Relaxed surfaces of SmCo2P2 (I4/mmm)

Miller indices refer to the conventional cell with roughly a = 3.9 Å, c = 9.6 Å. A slab's termination, or an adsorbate's site, needn't be the most stable one. Unless it was free, the lattice is the bulk crystal's, which may come from another functional.

A (001) slab with H added as an adsorbate (Co16HP16Sm8, net moment 10.6 μB), relaxed in RPBE with the first 26 atoms held:
41
Lattice="7.807 0 0 0 7.807 0 0 0 25.1392" pbc="T T F"
Sm 0 0 6.699
Sm 3.903 0 6.699
P 1.952 1.909 7.685
P 5.855 1.909 7.685
P 1.952 5.898 7.685
P 5.855 5.898 7.685
Co 1.952 3.903 8.808
Co 5.855 3.903 8.808
Co 0 1.957 8.863
Co 3.903 1.957 8.863
Co 0 5.85 8.863
Co 3.903 5.85 8.863
Co 1.952 0 8.97
Co 5.855 0 8.97
P 0 0 10.027
P 3.903 0 10.027
P 0 3.903 9.952
P 3.903 3.903 9.952
Sm 1.952 1.976 11.32
Sm 5.855 1.976 11.32
Sm 1.952 5.831 11.32
Sm 5.855 5.831 11.32
P 0 0 12.612
P 3.903 0 12.612
P 0 3.903 12.687
P 3.903 3.903 12.687
Co 1.952 0 13.676
Co 5.855 0 13.672
Co 3.923 1.955 13.774
Co 7.787 1.955 13.774
Co 1.952 3.904 13.793
Co 3.923 5.852 13.774
Co 7.787 5.852 13.774
Co 5.855 3.904 13.857
P 1.952 1.933 14.876
P 1.952 5.874 14.876
P 5.855 1.877 14.979
P 5.855 5.93 14.979
Sm 0.127 0 16.054
Sm 3.777 0 16.054
H 1.952 0 17.444

A (001) slab with N added as an adsorbate (Co16NP16Sm8, net moment 10.1 μB), relaxed in RPBE with the first 26 atoms held:
41
Lattice="7.807 0 0 0 7.807 0 0 0 25.1392" pbc="T T F"
Sm 0 0 6.699
Sm 3.903 0 6.699
P 1.952 1.909 7.685
P 5.855 1.909 7.685
P 1.952 5.898 7.685
P 5.855 5.898 7.685
Co 1.952 3.903 8.808
Co 5.855 3.903 8.808
Co 0 1.957 8.863
Co 3.903 1.957 8.863
Co 0 5.85 8.863
Co 3.903 5.85 8.863
Co 1.952 0 8.97
Co 5.855 0 8.97
P 0 0 10.027
P 3.903 0 10.027
P 0 3.903 9.952
P 3.903 3.903 9.952
Sm 1.952 1.976 11.32
Sm 5.855 1.976 11.32
Sm 1.952 5.831 11.32
Sm 5.855 5.831 11.32
P 0 0 12.612
P 3.903 0 12.612
P 0 3.903 12.687
P 3.903 3.903 12.687
Co 1.952 0.004 13.64
Co 5.855 7.797 13.674
Co 0.013 1.95 13.772
Co 3.891 1.95 13.772
Co 1.952 3.903 13.837
Co 5.855 3.891 13.836
Co 0.005 5.849 13.778
Co 3.899 5.849 13.778
P 1.952 5.898 14.948
P 5.855 5.901 14.945
P 5.855 1.889 14.956
P 1.952 1.959 14.95
Sm 0.073 0.065 16.032
Sm 3.831 0.065 16.032
N 1.952 1.376 16.517
